Relaxed structures: TiNiC

One point defect at a time was put into TiNiC: C vacancy (next to 3 Ni and 6 Ti); Ni vacancy; Ti-on-Ni antisite. The perfect cell has 27 atoms. Its lattice was held, and the atoms relaxed.

TiNiC (P-62m), relaxed in PBEsol (VASP):
{"group": "P-62m", "cell": {"a": 5.594, "c": 3.145}, "sites": [["C", "1b", 0, 0, 0.5], ["C", "2c", "1/3", "2/3", 0], ["Ni", "3f", 0, 0.2557, 0], ["Ti", "3g", 0, 0.5942, 0.5]]}

A neutral C vacancy (next to 3 Ni and 6 Ti) in TiNiC (P-62m), 27-atom cell, relaxed in r2SCAN (VASP):
{"group": "R3", "cell": {"a": 9.763, "c": 9.479}, "sites": [["C", "3a", 0, 0, 0.4901], ["C", "3a", 0, 0, 0.8386], ["C", "9b", 0.0021, 0.3339, 0.8337], ["C", "9b", 0.0096, 0.6736, 0.6674], ["Ni", "9b", 0.1614, 0.7556, 0.8407], ["Ni", "9b", 0.1701, 0.7551, 0.1609], ["Ni", "9b", 0.1725, 0.7532, 0.499], ["Ti", "9b", 0.0564, 0.1958, 0.0021], ["Ti", "9b", 0.0633, 0.203, 0.3338], ["Ti", "9b", 0.0635, 0.1953, 0.664]]}

A neutral C vacancy (next to 3 Ni and 6 Ti) in TiNiC (P-62m), 27-atom cell, relaxed in PBEsol (VASP):
{"group": "R3", "cell": {"a": 9.69, "c": 9.436}, "sites": [["C", "3a", 0, 0, 0.1584], ["C", "3a", 0, 0, 0.5055], ["C", "9b", 0.0024, 0.3349, 0.5004], ["C", "9b", 0.0047, 0.6707, 0.3334], ["Ni", "9b", 0.1617, 0.7556, 0.5035], ["Ni", "9b", 0.1692, 0.7541, 0.8301], ["Ni", "9b", 0.1724, 0.7534, 0.1666], ["Ti", "9b", 0.0582, 0.1972, 0.6681], ["Ti", "9b", 0.0623, 0.1954, 0.3312], ["Ti", "9b", 0.0624, 0.2018, 0.001]]}

A neutral Ni vacancy in TiNiC (P-62m), 27-atom cell, relaxed in r2SCAN (VASP):
26
Lattice="2.8184 4.8816 -3.1596 2.8184 -4.8816 -3.1596 -5.6367 0 -3.1596" pbc="T T T"
C 0.051 0 -9.445
Ti 2.333 0 -6.399
Ti -1.152 -1.969 -6.325
C 0.003 0 -6.333
Ti -1.152 1.969 -6.325
Ni 0.743 -1.241 -4.778
Ni 4.186 0 -4.81
Ni 0.743 1.241 -4.778
Ni -2.101 -3.607 -4.709
C -0.052 -3.192 -4.731
C 2.817 -1.659 -4.746
C -2.836 -1.625 -4.736
Ni -1.466 0 -4.7
C -2.836 1.625 -4.736
C 2.817 1.659 -4.746
C -0.052 3.192 -4.731
Ni -2.101 3.607 -4.709
Ti 1.673 -2.929 -3.188
C 0.049 0 -3.184
Ti 2.283 0 -3.171
Ti 1.673 2.929 -3.188
Ti -1.135 -1.908 -3.119
Ti -3.319 0 -3.066
Ti -1.135 1.908 -3.119
Ni 0.703 -1.214 -1.566
Ni 0.703 1.214 -1.566

A neutral Ni vacancy in TiNiC (P-62m), 27-atom cell, relaxed in PBEsol (VASP):
26
Lattice="2.7971 4.8448 -3.1453 2.7971 -4.8448 -3.1453 -5.5942 0 -3.1453" pbc="T T T"
C 0.055 0 -9.402
Ti 2.325 0 -6.373
Ti -1.147 -1.959 -6.299
C 0.007 0 -6.305
Ti -1.147 1.959 -6.299
Ni 0.732 -1.227 -4.754
Ni 4.161 0 -4.783
Ni 0.732 1.227 -4.754
Ni -2.086 -3.584 -4.69
C -0.057 -3.16 -4.708
C -2.813 -1.612 -4.713
C 2.795 -1.645 -4.727
Ni -1.45 0 -4.685
C -2.813 1.612 -4.713
C 2.795 1.645 -4.727
C -0.057 3.16 -4.708
Ni -2.086 3.584 -4.69
Ti 1.655 -2.901 -3.173
C 0.053 0 -3.17
Ti 2.274 0 -3.157
Ti 1.655 2.901 -3.173
Ti -1.132 -1.898 -3.101
Ti -3.283 0 -3.051
Ti -1.132 1.898 -3.101
Ni 0.698 -1.198 -1.56
Ni 0.698 1.198 -1.56

A neutral Ti-on-Ni antisite in TiNiC (P-62m), 27-atom cell, relaxed in r2SCAN (VASP):
27
Lattice="2.8184 4.8816 -3.1596 2.8184 -4.8816 -3.1596 -5.6367 0 -3.1596" pbc="T T T"
C 0.007 0 -9.474
Ti -1.148 -1.946 -6.304
C -0.035 0 -6.326
Ti 2.218 0 -6.33
Ti -1.148 1.946 -6.304
Ni -2.126 -3.637 -4.77
Ni 4.159 0 -4.846
Ni -2.126 3.637 -4.77
C -0.002 -3.25 -4.747
C -2.815 -1.645 -4.727
C 2.816 -1.623 -4.748
Ni 0.701 -1.236 -4.714
Ni 0.701 1.236 -4.714
C -2.815 1.645 -4.727
C 2.816 1.623 -4.748
C -0.002 3.25 -4.747
Ni -1.472 0 -4.618
Ti 1.674 -2.848 -3.156
Ti -1.155 -2.054 -3.168
C 0.071 0 -3.156
Ti 2.331 0 -3.17
Ti -1.155 2.054 -3.168
Ti 1.674 2.848 -3.156
Ti -3.376 0 -3.149
Ni 0.771 -1.262 -1.572
Ti -1.334 0 -1.605
Ni 0.771 1.262 -1.572

A neutral Ti-on-Ni antisite in TiNiC (P-62m), 27-atom cell, relaxed in PBEsol (VASP):
27
Lattice="2.7971 4.8448 -3.1453 2.7971 -4.8448 -3.1453 -5.5942 0 -3.1453" pbc="T T T"
Ti -1.144 -1.937 -6.277
C -0.029 0 -6.298
Ti 2.212 0 -6.303
Ti -1.144 1.937 -6.277
Ni 4.132 0 -4.819
Ni -2.111 -3.612 -4.743
C -0.011 -3.216 -4.725
C -2.792 -1.631 -4.704
C 2.795 -1.616 -4.728
Ni 0.696 -1.221 -4.698
Ni 0.696 1.221 -4.698
C -2.792 1.631 -4.704
C 2.795 1.616 -4.728
C -0.011 3.216 -4.725
Ni -2.111 3.612 -4.743
Ni -1.458 0 -4.61
Ti 2.317 0 -3.154
Ti 1.659 -2.826 -3.145
Ti -1.148 -2.032 -3.15
C -5.58 0 -3.139
Ti -3.343 0 -3.131
C 0.069 0 -3.142
Ti -1.148 2.032 -3.15
Ti 1.659 2.826 -3.145
Ni 0.764 -1.245 -1.565
Ti -1.331 0 -1.591
Ni 0.764 1.245 -1.565
